Relaxed crystal structures

NaAuSe (Cmcm), relaxed in r2SCAN:
{"group": "Cmcm", "cell": {"a": 5.731, "b": 7.335, "c": 7.193}, "sites": [["Na", "4c", 0, 0.3597, 0.25], ["Au", "4a", 0, 0, 0], ["Se", "4c", 0, 0.7763, 0.25]]}

Na3AuSe2 (R-3c), relaxed in r2SCAN:
{"group": "R-3c", "cell": {"a": 7.875, "c": 17.285}, "sites": [["Na", "18e", 0.2917, 0, 0.25], ["Au", "6b", 0, 0, 0], ["Se", "12c", 0, 0, 0.1404]]}

NaAuSe (I4/m), relaxed in r2SCAN:
{"group": "I4/m", "cell": {"a": 11.12, "c": 5.753}, "sites": [["Na", "8h", 0.0447, 0.3127, 0], ["Au", "8h", 0.3207, 0.3725, 0], ["Se", "8h", 0.1959, 0.5517, 0]]}

Na2SiSe3 (P-1), relaxed in r2SCAN:
{"group": "P-1", "cell": {"a": 7.139, "b": 7.367, "c": 7.699, "alpha": 105.82, "beta": 92.34, "gamma": 108.82}, "sites": [["Na", "2i", 0.0342, 0.3113, 0.6513], ["Na", "2i", 0.5166, 0.7834, 0.6267], ["Si", "2i", 0.9843, 0.1145, 0.1971], ["Se", "2i", 0.8465, 0.1083, 0.914], ["Se", "2i", 0.206, 0.4214, 0.337], ["Se", "2i", 0.7426, 0.9849, 0.349]]}

Na2SiSe3 (Cc), relaxed in r2SCAN:
{"group": "Cc", "cell": {"a": 6.647, "b": 15.402, "c": 6.066, "beta": 89.65}, "sites": [["Na", "4a", 0.99, 0.4032, 0.035], ["Na", "4a", -0.0176, 0.7616, 0.0685], ["Si", "4a", 0.0657, 0.0787, 0.0059], ["Se", "4a", 0.3978, 0.0842, 0.0312], ["Se", "4a", 0.937, 0.95, 0.1582], ["Se", "4a", 0.9204, 0.2059, 0.091]]}

Na2SiSe3 (Ama2), relaxed in r2SCAN:
{"group": "Ama2", "cell": {"a": 7.702, "b": 6.508, "c": 12.443}, "sites": [["Na", "4b", 0.25, 0.9161, 0.832], ["Na", "4a", 0, 0, 0.4498], ["Si", "4b", 0.25, 0.1059, 0.1192], ["Se", "4a", 0, 0, 0.0099], ["Se", "4b", 0.25, 0.4429, 0.1142], ["Se", "4b", 0.25, -0.0505, 0.2763]]}

Na3BSe3 (P63/m), relaxed in r2SCAN:
{"group": "P6_3/m", "cell": {"a": 8.35, "c": 5.935}, "sites": [["Na", "6h", 0.3759, 0.2874, 0.25], ["B", "2c", "1/3", "2/3", 0.25], ["Se", "6h", 0.1162, 0.4152, 0.25]]}

NaBSe2 (C2/m), relaxed in r2SCAN:
{"group": "C2/m", "cell": {"a": 8.402, "b": 8.658, "c": 6.223, "beta": 110.16}, "sites": [["Na", "4h", 0, 0.2457, 0.5], ["B", "4i", 0.1124, 0, 0.1957], ["Se", "4i", 0.2603, 0, 0.5037], ["Se", "4g", 0, 0.1795, 0]]}

NaBSe2 (Pmna), relaxed in r2SCAN:
{"group": "Pmna", "cell": {"a": 8.843, "b": 6.082, "c": 7.75}, "sites": [["Na", "4f", 0.241, 0.5, 0], ["B", "4h", 0, 0.145, 0.1162], ["Se", "4h", 0, 0.3896, 0.2665], ["Se", "4e", 0.1756, 0, 0]]}
